Relaxed structures from a DFT study of gaseous TaCl4(dmae); name: tetrachloro(2-dimethylaminoethoxo)tantalum

They can include metastable forms and fragments. An ion may have rearranged or come apart. Learned potentials proposed many of the starting structures.

The neutral form of TaCl4(dmae) (4 C, 4 Cl, 10 H, 1 N, 1 O and 1 Ta atoms, singlet), relaxed in ωB97X-D3(BJ):
21
pbc="F F F"
Ta 0.468 1.462 1.275
Cl 1.996 -0.058 2.225
Cl -1.2 2.794 0.285
Cl -1.168 0.721 2.775
Cl 1.421 3.229 2.362
O 1.406 1.485 -0.347
C 1.231 0.694 -1.498
C 0.77 -0.668 -1.01
N -0.301 -0.478 -0.001
C -0.459 -1.732 0.77
C -1.595 -0.211 -0.674
H 0.492 1.183 -2.156
H 2.184 0.617 -2.045
H 0.419 -1.313 -1.835
H 1.609 -1.167 -0.507
H -1.282 -1.616 1.484
H -0.685 -2.564 0.081
H 0.461 -1.948 1.324
H -2.35 0.031 0.084
H -1.508 0.642 -1.354
H -1.908 -1.104 -1.239

The cation of TaCl4(dmae) (4 C, 4 Cl, 10 H, 1 N, 1 O and 1 Ta atoms, charge +1, doublet), relaxed in ωB97X-D3(BJ):
21
pbc="F F F"
Ta 0.96 1.527 0.805
Cl 2.298 0.1 1.947
Cl -1.061 2.885 0.514
Cl -0.641 1.589 2.661
Cl 2.181 3.383 1.138
O 1.361 1.222 -0.958
C 1.003 0.154 -1.841
C 0.544 -0.977 -0.938
N -0.311 -0.41 0.145
C -0.518 -1.456 1.183
C -1.65 -0.075 -0.413
H 0.226 0.523 -2.526
H 1.888 -0.124 -2.431
H -0.001 -1.755 -1.497
H 1.418 -1.444 -0.462
H -1.147 -1.056 1.987
H -1.022 -2.326 0.735
H 0.446 -1.772 1.598
H -2.29 0.32 0.385
H -1.569 0.679 -1.204
H -2.114 -0.984 -0.826

The anion of TaCl4(dmae) (4 C, 4 Cl, 10 H, 1 N, 1 O and 1 Ta atoms, charge -1, doublet), relaxed in ωB97X-D3(BJ):
21
pbc="F F F"
Ta 0.477 1.43 1.27
Cl 2.075 -0.105 2.321
Cl -1.151 2.905 0.167
Cl -1.268 0.707 2.756
Cl 1.38 3.267 2.466
O 1.495 1.454 -0.352
C 1.218 0.707 -1.496
C 0.752 -0.666 -1.035
N -0.309 -0.502 -0.019
C -0.43 -1.746 0.76
C -1.606 -0.222 -0.658
H 0.447 1.22 -2.103
H 2.125 0.605 -2.121
H 0.4 -1.299 -1.873
H 1.598 -1.165 -0.541
H -1.245 -1.636 1.485
H -0.645 -2.598 0.086
H 0.501 -1.921 1.313
H -2.343 0.003 0.124
H -1.533 0.661 -1.301
H -1.937 -1.099 -1.249

The neutral form of TaCl3(dmae) (4 C, 3 Cl, 10 H, 1 N, 1 O and 1 Ta atoms, doublet), relaxed in ωB97X-D3(BJ):
20
pbc="F F F"
Ta -1.02 1.507 -0.878
Cl -2.713 2.642 -2.009
Cl -1.067 2.792 1.072
Cl 0.868 2.09 -2.106
O -1.537 -0.234 -1.43
C -0.893 -1.453 -1.124
C 0.486 -1.123 -0.565
N 0.356 0.019 0.368
C 1.688 0.528 0.746
C -0.364 -0.395 1.59
H -1.506 -2.023 -0.406
H -0.801 -2.06 -2.039
H 1.146 -0.8 -1.384
H 0.949 -1.992 -0.064
H 2.251 -0.241 1.303
H 2.242 0.81 -0.157
H 1.564 1.418 1.376
H 0.141 -1.256 2.063
H -1.4 -0.673 1.35
H -0.391 0.445 2.293

The cation of TaCl3(dmae) (4 C, 3 Cl, 10 H, 1 N, 1 O and 1 Ta atoms, charge +1, singlet), relaxed in ωB97X-D3(BJ):
20
pbc="F F F"
Ta -0.969 1.518 -0.921
Cl -2.599 2.584 -2.041
Cl -1.202 2.623 1.04
Cl 0.85 2.113 -2.085
O -1.546 -0.188 -1.328
C -0.915 -1.452 -1.084
C 0.479 -1.125 -0.57
N 0.36 0.043 0.345
C 1.707 0.537 0.728
C -0.355 -0.373 1.585
H -1.531 -2.008 -0.363
H -0.885 -2.014 -2.028
H 1.131 -0.833 -1.407
H 0.942 -1.982 -0.055
H 2.221 -0.214 1.348
H 2.304 0.732 -0.171
H 1.603 1.467 1.303
H 0.109 -1.285 1.991
H -1.417 -0.569 1.382
H -0.287 0.426 2.331

The anion of TaCl3(dmae) (4 C, 3 Cl, 10 H, 1 N, 1 O and 1 Ta atoms, charge -1, triplet), relaxed in ωB97X-D3(BJ):
20
pbc="F F F"
Ta -0.963 1.527 -0.901
Cl -2.464 2.939 -2.205
Cl -1.414 2.665 1.201
Cl 0.982 1.937 -2.293
O -1.667 -0.284 -1.322
C -0.947 -1.453 -1.062
C 0.458 -1.111 -0.563
N 0.368 0.012 0.387
C 1.696 0.535 0.721
C -0.319 -0.401 1.618
H -1.48 -2.079 -0.317
H -0.857 -2.068 -1.979
H 1.077 -0.768 -1.405
H 0.948 -1.992 -0.095
H 2.301 -0.228 1.253
H 2.206 0.843 -0.2
H 1.575 1.419 1.363
H 0.202 -1.26 2.087
H -1.357 -0.681 1.397
H -0.345 0.446 2.313
